Relaxed crystal structures

Cu2CdSnSe4 (I-42m), relaxed in PBEsol:
{"group": "I-42m", "cell": {"a": 5.806, "c": 11.392}, "sites": [["Cu", "4d", 0, 0.5, 0.25], ["Cd", "2a", 0, 0, 0], ["Sn", "2b", 0, 0, 0.5], ["Se", "8i", 0.2461, 0.2461, 0.3577]]}
